Relaxed surfaces of ScZrLa2N4 (Pmma)

Miller indices refer to the conventional cell with roughly a = 11.8 Å, b = 3.4 Å, c = 5.9 Å. A slab's termination, or an adsorbate's site, needn't be the most stable one. Unless it was free, the lattice is the bulk crystal's, which may come from another functional.

A (011) slab (16 La, 32 N, 8 Sc and 8 Zr atoms), relaxed in r2SCAN:
64
Lattice="6.7523 0 0 0 11.6893 0 0 0 28.3278" pbc="T T F"
La 1.687 2.922 7.874
La 5.063 2.922 7.916
N 0.036 1.391 8.935
N 0.036 4.453 8.935
N 3.342 1.398 8.96
N 3.342 4.447 8.96
Zr 1.706 0.161 9.968
Sc 5.052 0.156 9.972
Zr 1.706 5.684 9.968
Sc 5.052 5.688 9.972
N 0.017 6.952 10.748
N 3.355 6.963 10.705
N 0.017 10.582 10.748
N 3.355 10.571 10.705
La 3.402 2.922 10.919
La 6.73 2.922 10.891
La 1.695 8.767 11.411
La 5.05 8.767 11.361
N 1.679 1.198 11.766
N 5.08 1.205 11.807
N 1.679 4.647 11.766
N 5.08 4.64 11.807
Sc 3.38 5.895 12.732
Zr 6.744 5.904 12.729
Sc 3.38 11.639 12.732
Zr 6.744 11.63 12.729
N 1.667 7.109 13.617
N 5.076 7.101 13.64
N 1.667 10.425 13.617
N 5.076 10.433 13.64
La 1.694 2.922 13.788
La 5.055 2.922 13.771
La 3.363 8.767 14.54
La 0.003 8.767 14.557
N 3.391 1.265 14.71
N 6.734 1.256 14.688
N 3.391 4.58 14.71
N 6.734 4.589 14.688
Sc 1.678 0.051 15.596
Zr 5.066 0.059 15.598
Sc 1.678 5.794 15.596
Zr 5.066 5.786 15.598
N 6.729 7.049 16.521
N 6.729 10.485 16.521
N 3.378 7.043 16.562
N 3.378 10.491 16.562
La 3.362 2.922 16.917
La 0.008 2.922 16.967
La 1.656 8.767 17.409
La 5.08 8.767 17.436
N 1.702 1.119 17.622
N 5.041 1.107 17.58
N 1.702 4.726 17.622
N 5.041 4.738 17.58
Sc 0.005 6.001 18.355
Zr 3.351 6.006 18.36
Sc 0.005 11.533 18.355
Zr 3.351 11.528 18.36
N 1.715 7.243 19.368
N 5.021 7.236 19.393
N 1.715 10.291 19.368
N 5.021 10.298 19.393
La 6.747 8.767 20.412
La 3.37 8.767 20.454

A (100) slab (8 La, 16 N, 4 Sc and 4 Zr atoms), relaxed in r2SCAN:
32
Lattice="5.8469 0 0 0 6.7551 0 0 0 27.3293" pbc="T T F"
La 3.976 0.278 8.06
La 0.987 4.758 8.095
N 4.953 5.231 9.403
N 2.074 6.59 9.378
N 4.75 1.602 9.625
N 1.87 3.452 9.637
Sc 0.013 0.002 10.734
Zr 2.876 1.801 10.715
Sc 5.792 3.262 10.714
Zr 2.94 5.088 10.752
N 0.975 1.687 11.927
N 3.868 3.374 11.913
N 1.02 5.119 12.01
N 3.86 6.724 12.01
La 1.929 0.024 13.628
La 4.89 5.047 13.642
La 4.89 1.67 13.688
La 1.929 3.402 13.702
N 1.02 1.741 15.32
N 3.86 3.347 15.319
N 0.975 5.064 15.402
N 3.868 6.751 15.416
Zr 2.94 1.711 16.577
Sc 0.013 3.38 16.595
Zr 2.876 5.179 16.614
Sc 5.792 6.64 16.616
N 1.87 0.074 17.692
N 4.75 4.979 17.705
N 4.953 1.853 17.926
N 2.074 3.212 17.952
La 0.987 1.38 19.234
La 3.976 3.656 19.269

A (512) slab (28 La, 56 N, 14 Sc and 14 Zr atoms), relaxed in r2SCAN with the first 42 atoms held:
112
Lattice="8.9341 0 0 3.8349 16.087 0 0 0 26.7029" pbc="T T F"
Zr 3.19 7.735 11.355
Sc 5.108 15.778 11.355
La 5.734 3.592 11.483
N 4.449 5.837 11.563
N 5.115 1.083 11.678
N 5.092 8.894 11.924
N 4.485 13.602 11.858
La 3.82 11.131 12.017
Sc 6.38 6.975 12.158
Zr 8.298 15.019 12.158
La 8.941 2.819 12.3
N 7.669 5.056 12.393
N 8.276 0.349 12.458
N 7.646 12.867 12.639
N 8.311 8.113 12.753
La 7.026 10.359 12.833
Zr 9.57 6.216 12.961
Sc 11.488 14.259 12.961
La 3.18 2.073 13.089
N 1.896 4.318 13.169
N 6.396 15.651 13.284
N 2.538 7.375 13.53
N 10.865 12.083 13.464
La 10.2 9.612 13.623
Sc 3.826 5.457 13.764
Zr 5.744 13.5 13.764
La 6.387 1.301 13.906
N 5.115 3.538 13.999
N 9.557 14.917 14.064
N 5.092 11.349 14.245
N 5.757 6.595 14.359
La 4.473 8.84 14.439
Zr 7.017 4.697 14.567
Sc 8.934 12.741 14.567
La 0.627 0.554 14.696
N 8.276 2.8 14.775
N 3.842 14.133 14.89
N 8.918 5.857 15.136
N 8.311 10.564 15.071
La 7.646 8.094 15.229
Sc 1.273 3.938 15.371
Zr 3.19 11.981 15.371
La 5.696 15.135 7.986
N 2.376 1.062 8.057
N 7.501 12.67 8.095
La 1.779 6.961 8.248
Zr 8.585 10.864 8.346
Sc 6.204 2.482 8.38
N 9.721 8.935 8.43
La 9.078 14.293 8.601
N 5.704 0.587 8.796
N 1.095 4.099 8.844
N 10.254 11.867 8.902
La 5.159 6.057 9.024
Zr 0.815 2.008 9.076
N 3.819 8.093 9.178
Sc 2.57 10.002 9.195
N 4.762 3.515 9.318
N 3.88 15.81 9.459
La 3.221 13.411 9.642
Sc 3.825 1.11 9.723
N 4.435 11.068 9.672
La 8.244 5.125 9.796
Zr 5.638 9.218 9.926
N 7.64 2.514 9.959
N 6.88 7.374 9.964
N 7.66 10.387 10.194
N 7.074 15.105 10.158
La 6.393 12.622 10.264
Zr 7.064 0.413 10.53
Sc 8.876 8.472 10.539
La 2.629 4.376 10.579
N 10.208 6.637 10.658
N 1.906 1.885 10.856
N 10.222 14.373 10.966
N 10.872 9.619 11.188
La 9.586 11.95 11.329
La 7.678 15.79 15.449
N 2.545 2.023 15.59
N 6.979 13.407 15.748
N 2.529 9.826 15.835
N 3.224 5.012 16.106
La 1.882 7.283 16.119
Zr 4.554 3.206 16.209
Sc 6.342 11.291 16.175
N 5.756 1.311 16.489
La 10.83 15.155 16.48
N 10.202 12.617 16.588
N 6.477 4.289 16.729
Sc 7.755 2.438 16.801
N 5.789 9.136 16.819
N 9.001 0.606 17.045
La 5.168 6.579 17.001
Zr 9.594 10.54 16.992
La 5.077 14.347 17.108
N 4.372 11.979 17.256
N 8.665 8.347 17.416
Zr 1.906 1.675 17.541
N 9.617 3.609 17.601
La 8.234 5.562 17.652
Sc 3.644 9.633 17.676
N 3.34 7.49 17.891
N 6.904 15.911 17.862
N 7.719 11.075 18
La 8.112 13.52 18.161
N 3.7 2.767 18.254
Sc 4.827 0.807 18.379
Zr 7.144 9.211 18.37
La 2.685 4.789 18.482
N 10.968 10.576 18.638
N 9.714 15.042 18.562
La 11.537 12.573 18.769

A (001) slab (8 La, 16 N, 4 Sc and 4 Zr atoms), relaxed in r2SCAN with the first 16 atoms held:
32
Lattice="3.3776 0 0 0 11.6893 0 0 0 28.3046" pbc="T T F"
N 0 1.233 11.723
N 0 4.611 11.723
La 0 8.767 11.689
Zr 1.689 0 12.678
Zr 1.689 5.845 12.678
N 0 7.078 13.633
N 0 10.456 13.633
La 0 2.922 13.667
N 1.689 1.236 14.602
N 1.689 4.609 14.602
La 1.689 8.767 14.638
Sc 0 0 15.602
Sc 0 5.845 15.602
La 1.689 2.922 16.565
N 1.689 7.081 16.601
N 1.689 10.453 16.601
La 0 2.922 7.829
N 1.689 1.394 8.878
N 1.689 4.451 8.878
Sc 0 0.093 9.926
Sc 0 5.751 9.926
La 1.689 2.922 10.769
N 1.689 6.956 10.821
N 1.689 10.578 10.821
N 0 1.114 17.524
N 0 4.73 17.524
La 0 8.767 17.474
Zr 1.689 5.946 18.323
Zr 1.689 11.588 18.323
N 0 7.177 19.391
N 0 10.357 19.391
La 1.689 8.767 20.424

A (410) slab (20 La, 40 N, 10 Sc and 10 Zr atoms), relaxed in r2SCAN with the first 32 atoms held:
80
Lattice="5.8469 0 0 0 17.8653 0 0 0 25.9275" pbc="T T F"
N 1.969 4.631 11.133
N 3.878 13.564 11.133
Zr 2.923 2.547 11.305
La 0.964 7.013 11.305
Zr 2.923 11.48 11.305
La 4.883 15.946 11.305
N 3.878 0.463 11.478
N 1.969 9.396 11.478
N 4.847 3.356 12.24
N 0.999 12.288 12.24
Sc 0 1.27 12.41
La 3.912 5.736 12.41
Sc 0 10.203 12.41
La 1.935 14.669 12.41
N 4.847 8.117 12.581
N 0.999 17.049 12.581
N 1.969 2.077 13.343
N 3.878 11.01 13.343
La 0.964 4.459 13.515
Zr 2.923 8.925 13.515
La 4.883 13.392 13.515
Zr 2.923 17.858 13.515
N 1.969 6.841 13.688
N 3.878 15.774 13.688
N 4.847 0.802 14.45
N 0.999 9.734 14.45
La 3.912 3.182 14.62
Sc 0 7.648 14.62
La 1.935 12.115 14.62
Sc 0 16.581 14.62
N 4.847 5.563 14.791
N 0.999 14.495 14.791
La 1.804 2.215 7.97
La 4.043 11.147 7.97
N 5.225 8.385 8.065
N 0.622 17.318 8.065
N 1.073 4.319 8.229
Sc 0.174 6.386 8.198
N 4.774 13.252 8.229
Sc 5.673 15.319 8.198
La 4.782 0.626 9.003
La 1.065 9.558 9.003
N 1.909 7.047 9.096
N 3.938 15.98 9.096
N 3.705 2.994 9.224
N 2.142 11.927 9.224
Zr 2.812 5.04 9.281
Zr 3.035 13.973 9.281
N 4.834 5.853 9.918
N 1.013 14.785 9.918
La 3.926 8.271 10.058
La 1.921 17.203 10.058
N 0.948 1.782 10.218
Sc 5.746 3.793 10.158
N 4.899 10.715 10.218
Sc 0.1 12.725 10.158
Zr 2.837 6.402 15.745
N 3.84 8.429 15.699
Zr 3.01 15.334 15.745
N 2.007 17.362 15.699
La 0.977 1.896 15.843
La 4.87 10.829 15.843
N 1.961 4.323 16.031
N 3.885 13.256 16.031
Sc 5.752 5.174 16.632
Sc 0.095 14.106 16.632
N 0.859 7.185 16.682
N 4.988 16.118 16.682
La 3.962 0.603 16.902
N 4.779 3.138 16.885
La 1.885 9.536 16.902
N 1.068 12.071 16.885
Zr 3.094 3.803 17.744
N 3.974 5.904 17.689
Zr 2.753 12.736 17.744
N 1.873 14.836 17.689
N 2.279 1.86 17.906
N 3.568 10.793 17.906
La 4.804 7.949 17.956
La 1.043 16.882 17.956

A (102) slab (16 La, 32 N, 8 Sc and 8 Zr atoms), relaxed in r2SCAN with the first 30 atoms held:
64
Lattice="3.3776 0 0 0 24.0987 0 0 0 29.4792" pbc="T T F"
La 1.689 5.906 12.152
La 0 17.961 12.176
N 0 7.788 12.717
N 1.689 19.824 12.674
N 1.689 1.881 13.195
N 0 13.922 13.151
Zr 1.689 9.216 13.344
Sc 0 21.266 13.344
N 0 4.511 13.536
N 1.689 16.552 13.492
N 0 10.645 13.97
N 1.689 22.707 14.013
La 0 0.472 14.511
La 1.689 12.527 14.536
Zr 1.689 3.546 14.762
Sc 0 15.596 14.762
La 0 6.621 15.012
La 1.689 18.665 14.988
N 1.689 8.484 15.51
N 0 20.547 15.553
N 0 2.582 15.987
N 1.689 14.639 16.031
Sc 0 9.926 16.18
Zr 1.689 21.975 16.18
N 1.689 5.212 16.328
N 0 17.27 16.372
N 1.689 11.367 16.849
N 0 23.403 16.807
La 0 13.23 17.347
La 1.689 1.187 17.372
N 1.689 15.296 8.327
La 1.689 17.279 9.129
Sc 0 14.421 9.178
La 0 5.15 9.303
N 1.689 6.843 9.933
N 0 19.192 10.031
N 1.689 13.267 10.499
Sc 0 8.409 10.674
Zr 1.689 20.501 10.699
N 1.689 3.895 10.75
N 0 15.96 10.755
N 1.689 9.753 11.186
N 0 21.973 11.161
La 0 11.773 11.383
La 1.689 23.721 11.646
Zr 1.689 14.88 11.933
Sc 0 2.994 12.026
Sc 0 4.255 17.532
Zr 1.689 16.14 17.487
La 0 19.565 17.94
La 1.689 7.345 18.113
N 1.689 21.279 18.336
N 0 9.364 18.415
Zr 1.689 10.743 18.831
N 0 15.294 18.767
N 1.689 3.155 18.862
Sc 0 22.77 18.856
N 0 5.857 19.073
N 1.689 0.037 19.536
N 0 12.191 19.593
La 1.689 13.977 20.195
Zr 1.689 4.666 20.287
La 0 1.735 20.422
N 0 3.853 21.226

A (512) slab (28 La, 56 N, 14 Sc and 14 Zr atoms), relaxed in r2SCAN with the first 41 atoms held:
112
Lattice="8.9341 0 0 3.8349 16.087 0 0 0 26.7415" pbc="T T F"
N 9.557 6.423 11.332
N 5.092 2.855 11.513
N 9.592 14.188 11.627
La 4.473 0.346 11.707
Sc 8.934 4.247 11.835
Zr 10.852 12.29 11.835
La 4.462 8.148 11.963
N 3.177 10.393 12.043
N 3.842 5.639 12.158
N 8.311 2.07 12.339
N 3.819 13.45 12.404
La 11.481 15.687 12.497
Zr 3.19 3.488 12.639
Sc 5.108 11.531 12.639
La 7.668 7.375 12.78
N 7.003 4.905 12.939
N 6.396 9.612 12.873
N 2.538 1.336 13.119
N 7.039 12.669 13.234
La 5.754 14.915 13.314
Sc 6.38 2.728 13.442
Zr 8.298 10.772 13.442
La 1.908 6.629 13.57
N 9.557 8.874 13.65
N 1.288 4.12 13.764
N 5.757 0.552 13.945
N 10.199 11.931 14.01
La 8.928 14.168 14.103
Zr 0.636 1.969 14.245
Sc 2.554 10.012 14.245
La 5.114 5.857 14.386
N 4.449 3.386 14.545
N 3.842 8.094 14.479
N 3.819 15.905 14.725
N 4.485 11.151 14.84
La 3.2 13.396 14.92
Sc 3.826 1.21 15.048
Zr 5.744 9.253 15.048
La 8.288 5.11 15.176
N 7.003 7.356 15.256
N 7.669 2.602 15.371
La 6.298 12.226 7.911
Sc 4.208 15.961 8.002
Zr 10.636 7.776 8.055
N 5.276 14.213 8.145
La 9.56 3.598 8.419
N 10.033 5.88 8.359
N 1.959 1.06 8.502
N 5.516 9.265 8.483
La 9.644 11.453 8.747
Sc 5.02 7.235 8.841
N 8.261 13.412 8.797
Zr 7.077 15.323 8.889
N 9.11 8.561 9.03
La 3.91 2.753 9.126
N 5.059 0.349 9.348
N 4.463 5.095 9.26
La 3.784 10.399 9.363
N 3.102 7.84 9.598
Sc 10.126 14.564 9.601
Zr 8.382 6.431 9.67
N 11.406 12.706 9.671
N 7.789 4.338 9.9
N 12.133 15.69 9.85
La 6.994 1.873 10.011
La 7.044 9.627 10.205
Zr 4.392 13.755 10.232
Sc 2.634 5.669 10.255
N 5.706 11.936 10.262
N 6.4 7.1 10.475
N 1.958 3.581 10.598
N 6.398 14.95 10.823
La 1.262 1.196 10.919
Zr 5.747 4.961 11.013
Sc 7.634 12.982 11.07
La 10.24 8.978 11.226
N 8.969 11.161 11.208
N 7.053 15.117 15.525
N 7.625 10.345 15.682
La 6.32 12.643 15.74
Sc 8.983 8.555 15.825
Zr 6.974 0.451 15.945
La 2.576 4.293 16.039
N 10.234 6.536 16.095
N 1.863 1.884 16.197
N 10.186 14.459 16.411
N 10.907 9.61 16.566
N 4.591 5.894 16.733
La 9.622 11.937 16.669
Sc 5.038 15.815 16.717
La 5.751 3.6 16.79
Zr 3.307 7.701 16.787
N 5.05 1.199 16.949
N 4.327 13.649 16.96
N 5.206 8.872 17.228
Sc 6.465 6.963 17.278
Zr 8.069 14.98 17.334
N 7.648 5.139 17.522
La 3.903 11.183 17.478
N 8.283 0.288 17.63
N 7.711 12.9 17.571
La 8.795 2.69 17.788
Sc 11.653 14.27 18.041
Zr 9.636 6.147 18.071
N 8.294 8.224 18.051
La 7.005 10.131 18.059
N 1.528 4.225 18.199
La 3.219 1.879 18.398
N 6.54 15.947 18.358
N 11.151 12.178 18.486
N 2.29 7.489 18.658
La 10.268 9.365 18.938

A (111) slab (16 La, 32 N, 8 Sc and 8 Zr atoms), relaxed in r2SCAN with the first 24 atoms held:
64
Lattice="6.7523 0 0 1.6895 12.0496 0 0 0 26.7593" pbc="T T F"
N 1.669 0.016 11.42
N 5.084 0.013 11.442
N 3.353 5.925 11.891
N 6.768 5.917 11.912
Zr 1.687 10.63 12.076
Sc 5.063 10.63 12.076
N 1.669 3.293 12.24
N 5.084 3.285 12.261
N 3.353 9.197 12.709
N 6.768 9.195 12.732
La 1.698 7.32 13.265
La 5.053 7.323 13.253
Sc 3.373 4.25 13.494
Zr 6.75 4.25 13.494
La 1.694 1.177 13.736
La 5.049 1.18 13.724
N 1.669 11.355 14.257
N 5.084 11.353 14.279
N 1.663 5.216 14.728
N 5.078 5.208 14.749
Sc 3.373 9.92 14.913
Zr 6.75 9.92 14.913
N 3.394 2.575 15.098
N 6.731 2.583 15.077
La 5.068 2.313 7.897
La 1.671 2.37 7.917
Zr 3.396 5.539 8.148
Sc 6.744 5.527 8.146
N 3.353 0.775 8.638
N 6.777 0.758 8.619
N 1.717 6.449 8.973
N 5.044 6.459 8.968
N 6.786 3.907 9.345
N 3.368 3.935 9.365
Zr 3.392 11.415 9.448
Sc 6.742 11.407 9.446
N 1.71 9.995 9.922
N 5.046 9.999 9.894
La 3.379 8.152 10.245
La 6.749 8.162 10.182
Zr 1.691 4.929 10.768
Sc 5.065 4.923 10.766
La 3.398 1.93 10.925
La 6.728 1.932 10.899
N 1.669 8.456 15.526
N 5.099 8.467 15.522
Sc 1.776 3.461 16.07
La 6.788 6.471 16.188
La 3.36 6.471 16.252
Zr 5.017 3.491 16.608
La 3.314 0.49 16.898
La 6.767 0.489 16.87
N 6.798 10.524 16.978
N 3.397 10.467 17.091
N 3.19 4.465 17.448
Sc 1.625 9.161 17.533
Zr 5.068 9.159 17.518
N 5.037 1.748 17.597
N 1.622 2.003 17.731
N 6.476 4.728 17.769
N 3.865 7.631 18.288
N 6.772 7.879 18.269
La 1.654 3.714 19.006
La 5.434 6.373 19.293

A (213) slab (28 La, 56 N, 14 Sc and 14 Zr atoms), relaxed in r2SCAN:
112
Lattice="11.6986 0 0 -5.8477 12.1671 0 0 0 27.887" pbc="T T F"
La 5.959 5.062 7.461
N 11.104 0.839 8.022
La 0.707 2.537 8.037
La 9.079 1.673 8.616
N 4.62 3.956 8.798
N -1.071 3.665 8.973
N 4.192 10.086 9.042
N 6.921 6.007 9.273
Zr 5.814 11.39 9.278
Sc 8.791 4.816 9.39
Zr 2.9 5.088 9.422
Sc 0.201 11.114 9.371
La -0.58 7.786 9.51
N 7.645 0.073 9.634
N 1.056 6.251 9.601
La 5.037 8.138 9.621
N 1.924 0.356 9.7
La 3.884 1.807 9.683
N 1.94 3.474 10.3
N 0.887 9.49 10.426
N 6.854 9.619 10.371
N 7.838 3.418 10.527
Zr -0.065 4.612 10.742
Zr 3.038 10.72 10.662
Sc 5.87 4.607 10.751
Sc -3.084 10.846 10.84
N -1.88 5.864 10.917
N -0.969 11.877 10.93
N 3.887 5.847 11.024
N 4.848 11.937 11.07
La 7.865 7.541 11.272
La 6.841 1.422 11.456
La 0.854 1.476 11.515
La 1.992 7.508 11.535
N 3.924 9.07 11.907
N 4.872 2.974 11.961
N -1.971 9.097 11.975
N -0.976 3.097 12.101
Sc 2.919 4.164 12.402
Zr 8.771 4.162 12.402
Zr -0.024 10.246 12.366
Sc 5.856 10.253 12.372
N 0.977 5.408 12.68
N 6.825 5.401 12.669
N -3.899 11.47 12.718
N 1.94 11.473 12.714
La 3.893 0.958 13.126
La 9.744 0.968 13.059
La -0.965 7.027 13.086
La 4.891 7.029 13.086
N 1.995 2.523 13.597
N 7.801 2.586 13.612
N 6.837 8.645 13.614
N 0.944 8.654 13.589
Sc -0.003 3.741 13.943
Zr 5.846 3.741 13.943
Zr -2.927 9.825 13.943
Sc 2.922 9.825 13.943
N 3.892 4.897 14.275
N -2.001 4.96 14.29
N -0.992 11.006 14.273
N 4.9 10.996 14.298
La 0.959 0.456 14.801
La 6.801 0.454 14.801
La 1.948 6.515 14.828
La 7.799 6.525 14.761
N -0.983 2.075 15.207
N 4.867 2.082 15.218
N -1.955 8.18 15.169
N 3.905 8.177 15.173
Zr 2.921 3.321 15.485
Sc 8.773 3.319 15.485
Sc -0.011 9.397 15.515
Zr 5.868 9.404 15.521
N 0.97 4.386 15.785
N 6.82 4.509 15.926
N -3.884 10.553 15.912
N 1.921 10.58 15.98
La -0.861 6.007 16.372
La 4.851 6.061 16.43
La 3.852 12.142 16.352
La -2.02 12.11 16.615
N 0.996 7.713 16.817
N 7.805 1.636 16.863
N 1.874 1.619 16.969
N 6.813 7.773 16.957
Sc -2.77 8.804 17.047
Zr 0.059 2.871 17.145
Sc 5.822 2.876 17.136
Zr 2.807 8.93 17.225
N 3.854 4.065 17.36
N -1.009 10.031 17.516
N 4.958 10.16 17.461
N 9.752 4.009 17.587
La 7.808 5.676 18.204
N -1.931 7.127 18.187
N 10.636 1.232 18.286
N 4.047 7.41 18.253
La 0.807 11.512 18.266
La -5.274 11.864 18.376
Zr 8.792 2.395 18.464
Sc 2.901 2.667 18.497
Sc 5.643 8.537 18.516
N 4.771 1.476 18.614
Zr 0.03 8.26 18.609
N 1.653 9.564 18.845
N 1.064 3.818 18.914
N 7.072 3.527 19.089
La 2.613 5.81 19.271
La -0.713 4.946 19.85
N 0.588 6.644 19.865
La 5.733 2.421 20.426

A (211) slab (16 La, 32 N, 8 Sc and 8 Zr atoms), relaxed in r2SCAN:
64
Lattice="6.7523 0 0 -3.3734 13.0711 0 0 0 26.3516" pbc="T T F"
N 3.36 2.98 8.229
N 0.018 3.059 8.225
La -0.017 0.838 8.602
La 3.377 0.792 8.621
N -1.733 11.987 9.116
N 1.725 11.967 9.1
Sc 5.05 3.625 9.313
Zr 1.698 3.651 9.266
Sc -0.011 10.497 9.506
Zr 3.384 10.514 9.494
La -0.017 7.204 9.624
La 3.388 7.16 9.63
N 1.69 8.95 9.63
N -1.697 8.969 9.585
N 1.669 1.854 10.429
N 5.081 1.821 10.465
N 3.387 4.675 10.662
N -0.001 4.569 10.763
La -1.677 12.665 11.486
La 1.676 12.658 11.478
N 0.008 10.68 11.617
N 3.37 10.696 11.568
Zr -0.009 2.586 11.876
Sc 3.381 2.558 11.889
Sc -1.686 9.129 11.926
Zr 1.677 9.119 11.923
N 0.008 7.616 12.136
N 3.358 7.636 12.103
La 1.702 5.623 12.188
La 5.056 5.643 12.194
N -0.018 0.668 13.098
N 3.392 0.667 13.118
N 1.665 3.243 13.233
N 5.075 3.241 13.254
N -1.674 9.345 14.249
N 1.676 9.365 14.216
La 3.381 11.337 14.158
La -0.018 11.358 14.163
Zr 0.007 7.862 14.428
Sc 3.37 7.852 14.425
Zr 5.066 1.323 14.476
Sc 1.676 1.352 14.463
N 1.676 6.301 14.734
N 5.066 6.285 14.784
La 0.008 4.323 14.874
La 3.361 4.315 14.866
N 1.684 12.411 15.589
N -1.703 12.306 15.69
N -0.023 2.088 15.887
N 3.388 2.056 15.922
N -0.006 8.031 16.722
La -1.704 9.821 16.721
La 1.701 9.777 16.728
Sc 1.695 6.483 16.846
N 3.381 8.012 16.766
Zr 5.052 6.467 16.858
Sc 0.008 0.284 17.039
Zr 3.359 0.258 17.086
N 3.416 4.994 17.235
N -0.042 5.014 17.251
La 1.68 3.118 17.731
La 5.074 3.072 17.749
N 1.697 0.929 18.122
N 5.04 0.85 18.127
